Relaxed structures: Sc3SiN

In Sc3SiN, every N atom was replaced by C or O. Each began in the structure of Sc3SiN, and the atoms and the lattice relaxed within its symmetry.

Sc3SiN (P4/mbm), relaxed in LDA (VASP):
{"group": "P4/mbm", "cell": {"a": 6.007, "c": 4.296}, "sites": [["N", "2b", 0, 0, 0.5], ["Sc", "2a", 0, 0, 0], ["Sc", "4h", 0.2185, 0.7185, 0.5], ["Si", "2d", 0, 0.5, 0]]}

Sc3SiN (P4/mbm), relaxed in MS-B86bl (VASP):
{"group": "P4/mbm", "cell": {"a": 6.119, "c": 4.457}, "sites": [["N", "2b", 0, 0, 0.5], ["Sc", "2a", 0, 0, 0], ["Sc", "4h", 0.2023, 0.7023, 0.5], ["Si", "2d", 0, 0.5, 0]]}

Sc3SiN (P4/mbm), relaxed in r2SCAN+rVV10 (our DFT code):
{"group": "P4/mbm", "cell": {"a": 6.073, "c": 4.387}, "sites": [["N", "2b", 0, 0, 0.5], ["Sc", "2a", 0, 0, 0], ["Sc", "4h", 0.2079, 0.7079, 0.5], ["Si", "2d", 0, 0.5, 0]]}

Sc3SiN (P4/mbm), relaxed in HSE06 (our DFT code):
{"group": "P4/mbm", "cell": {"a": 6.062, "c": 4.412}, "sites": [["N", "2b", 0, 0, 0.5], ["Sc", "2a", 0, 0, 0], ["Sc", "4h", 0.2014, 0.7014, 0.5], ["Si", "2d", 0, 0.5, 0]]}

Sc3SiC (Pm-3m), relaxed in LDA (VASP):
{"group": "Pm-3m", "cell": {"a": 4.347}, "sites": [["C", "1b", 0.5, 0.5, 0.5], ["Sc", "3c", 0, 0.5, 0.5], ["Si", "1a", 0, 0, 0]]}

Sc3SiC (started in Pm-3m), relaxed in MS-B86bl (VASP):
{"group": "P4/mmm", "cell": {"a": 4.454, "c": 4.449}, "sites": [["C", "1b", 0, 0, 0.5], ["Sc", "1a", 0, 0, 0], ["Sc", "2e", 0, 0.5, 0.5], ["Si", "1c", 0.5, 0.5, 0]]}

Sc3SiO (P4/mbm), unstable to distortion according to a learned potential, relaxed in PBEsol (our DFT code):
{"group": "P4/mbm", "cell": {"a": 5.905, "c": 4.483}, "sites": [["O", "2b", 0, 0, 0.5], ["Sc", "2a", 0, 0, 0], ["Sc", "4h", 0.1898, 0.6898, 0.5], ["Si", "2d", 0, 0.5, 0]]}

Sc3SiO (P4/mbm), unstable to distortion according to a learned potential, relaxed in LDA (VASP):
{"group": "P4/mbm", "cell": {"a": 5.861, "c": 4.43}, "sites": [["O", "2b", 0, 0, 0.5], ["Sc", "2a", 0, 0, 0], ["Sc", "4h", 0.1911, 0.6911, 0.5], ["Si", "2d", 0, 0.5, 0]]}

Sc3SiO (P4/mbm), unstable to distortion according to a learned potential, relaxed in MS-B86bl (VASP):
{"group": "P4/mbm", "cell": {"a": 5.988, "c": 4.59}, "sites": [["O", "2b", 0, 0, 0.5], ["Sc", "2a", 0, 0, 0], ["Sc", "4h", 0.186, 0.686, 0.5], ["Si", "2d", 0, 0.5, 0]]}

Sc3SiO (P4/mbm), unstable to distortion according to a learned potential, relaxed in r2SCAN+rVV10 (our DFT code):
{"group": "P4/mbm", "cell": {"a": 5.932, "c": 4.521}, "sites": [["O", "2b", 0, 0, 0.5], ["Sc", "2a", 0, 0, 0], ["Sc", "4h", 0.1878, 0.6878, 0.5], ["Si", "2d", 0, 0.5, 0]]}

Sc3SiO (P4/mbm), unstable to distortion according to a learned potential, relaxed in HSE06 (our DFT code):
{"group": "P4/mbm", "cell": {"a": 5.928, "c": 4.544}, "sites": [["O", "2b", 0, 0, 0.5], ["Sc", "2a", 0, 0, 0], ["Sc", "4h", 0.1858, 0.6858, 0.5], ["Si", "2d", 0, 0.5, 0]]}
